Relaxed structures from a DFT study of Ta(CH2) adsorbed on Al-terminated Al3Ta(110)

They can include metastable forms and reference structures, such as a clean host or a free molecule. Learned potentials proposed many of the starting structures, and made any amorphous part.

A slab (Al66CH2Ta19), relaxed in rev-vdW-DF2 with the first 48 atoms held:
88
Lattice="10.8783 0 0 -2.7196 12.8247 0 0 0 25" pbc="T T F"
Al 1.36 2.138 6
Al 4.079 2.138 6
Al 6.799 2.138 6
Al 9.518 2.138 6
Al -1.36 6.412 6
Al 1.36 6.412 6
Al 4.079 6.412 6
Al 6.799 6.412 6
Al -1.36 10.687 6
Al 1.36 10.687 6
Al 4.079 10.687 6
Al 6.799 10.687 6
Al 0 0 7.36
Ta 2.72 0 7.36
Al 5.439 0 7.36
Ta 8.159 0 7.36
Ta 0 4.275 7.36
Al 2.72 4.275 7.36
Ta 5.439 4.275 7.36
Al 8.159 4.275 7.36
Al 0 8.55 7.36
Ta 2.72 8.55 7.36
Al 5.439 8.55 7.36
Ta 8.159 8.55 7.36
Al 1.36 2.138 8.72
Al 4.079 2.138 8.72
Al 6.799 2.138 8.72
Al 9.518 2.138 8.72
Al -1.36 6.412 8.72
Al 1.36 6.412 8.72
Al 4.079 6.412 8.72
Al 6.799 6.412 8.72
Al -1.36 10.687 8.72
Al 1.36 10.687 8.72
Al 4.079 10.687 8.72
Al 6.799 10.687 8.72
Ta 0 0 10.079
Al 2.72 0 10.079
Ta 5.439 0 10.079
Al 8.159 0 10.079
Al 0 4.275 10.079
Ta 2.72 4.275 10.079
Al 5.439 4.275 10.079
Ta 8.159 4.275 10.079
Ta 0 8.55 10.079
Al 2.72 8.55 10.079
Ta 5.439 8.55 10.079
Al 8.159 8.55 10.079
Al 1.365 2.139 11.446
Al 4.08 2.141 11.406
Al 6.799 2.13 11.395
Al -1.359 6.419 11.428
Al 4.077 6.41 11.413
Al 6.798 6.417 11.413
Al -1.358 10.685 11.413
Al 1.368 10.676 11.411
Al 4.088 10.686 11.417
Al 6.805 10.694 11.419
Al 9.514 2.135 11.46
Al 1.365 6.419 11.469
Ta -0.016 4.269 12.692
Ta 8.168 0.026 12.809
Ta 5.439 4.273 12.785
Ta 8.174 8.541 12.806
Ta 2.746 8.551 12.774
Ta 0.024 12.812 12.779
Al 8.152 4.264 12.896
Al 0.008 0.031 13.023
Al 2.694 4.283 13.026
Al 0.022 8.53 12.993
Al 5.457 8.561 13.007
Al 2.733 12.8 12.987
Al 6.794 2.125 14.021
Al -1.339 10.684 14.05
Al 4.11 2.121 14.051
Al -1.285 6.372 14.137
Al 4.105 6.424 14.066
Al 6.825 6.406 14.057
Al 1.388 10.679 14.052
Al 4.104 10.693 14.057
Al 6.817 10.694 14.066
Al 1.455 1.984 14.22
Al 9.549 2.21 14.28
Al 1.418 6.56 14.3
Ta 0.34 4.191 15.255
C 9.461 3.525 16.029
H 8.38 3.698 16.104
H 9.858 3.163 17.013

A slab (Al66CH2Ta19), relaxed in rev-vdW-DF2 with the first 48 atoms held:
88
Lattice="10.8783 0 0 -2.7196 12.8247 0 0 0 25" pbc="T T F"
Al 1.36 2.138 6
Al 4.079 2.138 6
Al 6.799 2.138 6
Al 9.518 2.138 6
Al -1.36 6.412 6
Al 1.36 6.412 6
Al 4.079 6.412 6
Al 6.799 6.412 6
Al -1.36 10.687 6
Al 1.36 10.687 6
Al 4.079 10.687 6
Al 6.799 10.687 6
Al 0 0 7.36
Ta 2.72 0 7.36
Al 5.439 0 7.36
Ta 8.159 0 7.36
Ta 0 4.275 7.36
Al 2.72 4.275 7.36
Ta 5.439 4.275 7.36
Al 8.159 4.275 7.36
Al 0 8.55 7.36
Ta 2.72 8.55 7.36
Al 5.439 8.55 7.36
Ta 8.159 8.55 7.36
Al 1.36 2.138 8.72
Al 4.079 2.138 8.72
Al 6.799 2.138 8.72
Al 9.518 2.138 8.72
Al -1.36 6.412 8.72
Al 1.36 6.412 8.72
Al 4.079 6.412 8.72
Al 6.799 6.412 8.72
Al -1.36 10.687 8.72
Al 1.36 10.687 8.72
Al 4.079 10.687 8.72
Al 6.799 10.687 8.72
Ta 0 0 10.079
Al 2.72 0 10.079
Ta 5.439 0 10.079
Al 8.159 0 10.079
Al 0 4.275 10.079
Ta 2.72 4.275 10.079
Al 5.439 4.275 10.079
Ta 8.159 4.275 10.079
Ta 0 8.55 10.079
Al 2.72 8.55 10.079
Ta 5.439 8.55 10.079
Al 8.159 8.55 10.079
Al 1.367 2.142 11.415
Al 4.085 2.141 11.415
Al 6.81 2.132 11.413
Al 9.533 2.141 11.412
Al 6.794 6.414 11.414
Al 9.515 6.404 11.413
Al -1.359 10.692 11.413
Al 1.36 10.707 11.43
Al 4.085 10.695 11.435
Al 6.793 10.676 11.417
Al 1.356 6.41 11.46
Al 4.083 6.4 11.466
Ta 2.699 8.577 12.649
Ta 2.733 -0.001 12.799
Ta 0.02 4.284 12.787
Ta 5.475 4.258 12.782
Ta 8.154 8.534 12.791
Ta 5.466 12.816 12.786
Al 2.73 12.811 12.95
Al 0.023 0.009 12.993
Al 2.737 4.29 12.978
Al 8.193 4.251 12.989
Al -0.008 8.552 12.959
Al 5.409 8.506 13.159
Al 1.383 2.139 14.055
Al 4.107 2.131 14.061
Al 6.828 2.129 14.058
Al 9.548 2.135 14.052
Al -1.3 6.404 14.065
Al 6.861 6.371 14.063
Al -1.343 10.69 14.054
Al 6.865 10.696 14.059
Al 1.451 6.452 14.228
Al 1.355 10.658 14.176
Al 4.207 10.837 14.226
Al 4.183 6.2 14.35
Ta 3.121 8.556 15.128
C 2.722 10.596 15.78
H 2.716 11.623 16.178
H 2.737 9.962 16.72

A slab (Al66CH2Ta19), relaxed in rev-vdW-DF2 with the first 48 atoms held:
88
Lattice="10.8783 0 0 -2.7196 12.8247 0 0 0 25" pbc="T T F"
Al 1.36 2.138 6
Al 4.079 2.138 6
Al 6.799 2.138 6
Al 9.518 2.138 6
Al -1.36 6.412 6
Al 1.36 6.412 6
Al 4.079 6.412 6
Al 6.799 6.412 6
Al -1.36 10.687 6
Al 1.36 10.687 6
Al 4.079 10.687 6
Al 6.799 10.687 6
Al 0 0 7.36
Ta 2.72 0 7.36
Al 5.439 0 7.36
Ta 8.159 0 7.36
Ta 0 4.275 7.36
Al 2.72 4.275 7.36
Ta 5.439 4.275 7.36
Al 8.159 4.275 7.36
Al 0 8.55 7.36
Ta 2.72 8.55 7.36
Al 5.439 8.55 7.36
Ta 8.159 8.55 7.36
Al 1.36 2.138 8.72
Al 4.079 2.138 8.72
Al 6.799 2.138 8.72
Al 9.518 2.138 8.72
Al -1.36 6.412 8.72
Al 1.36 6.412 8.72
Al 4.079 6.412 8.72
Al 6.799 6.412 8.72
Al -1.36 10.687 8.72
Al 1.36 10.687 8.72
Al 4.079 10.687 8.72
Al 6.799 10.687 8.72
Ta 0 0 10.079
Al 2.72 0 10.079
Ta 5.439 0 10.079
Al 8.159 0 10.079
Al 0 4.275 10.079
Ta 2.72 4.275 10.079
Al 5.439 4.275 10.079
Ta 8.159 4.275 10.079
Ta 0 8.55 10.079
Al 2.72 8.55 10.079
Ta 5.439 8.55 10.079
Al 8.159 8.55 10.079
Al 1.362 2.141 11.412
Al 4.082 2.135 11.414
Al 9.518 2.143 11.428
Al 1.35 6.404 11.413
Al 4.074 6.415 11.412
Al 6.795 6.416 11.417
Al 9.513 6.407 11.418
Al -1.36 10.679 11.396
Al 1.359 10.691 11.405
Al 4.074 10.69 11.445
Al 6.795 2.146 11.469
Al 6.804 10.683 11.46
Ta 5.455 12.82 12.692
Ta -0.016 4.254 12.802
Ta 5.415 4.287 12.777
Ta 2.691 8.547 12.775
Ta 8.153 8.565 12.812
Ta 0.002 12.821 12.785
Al -2.713 12.806 12.898
Al 5.466 0.015 13.025
Al 2.701 4.282 13.003
Al 8.138 4.26 12.996
Al -0.012 8.522 12.988
Al 5.431 8.585 13.024
Al 4.06 6.416 14.049
Al -1.358 10.671 14.022
Al 1.328 10.671 14.048
Al 1.335 2.127 14.056
Al 9.444 2.096 14.133
Al 4.054 2.152 14.067
Al 1.338 6.408 14.054
Al 6.776 6.416 14.061
Al 9.493 6.413 14.062
Al 3.988 10.54 14.214
Al 6.739 2.293 14.305
Al 6.769 10.762 14.287
Ta 5.093 12.747 15.255
C 6.851 12.078 16.032
H 7.929 12.261 16.119
H 6.446 11.713 17.012
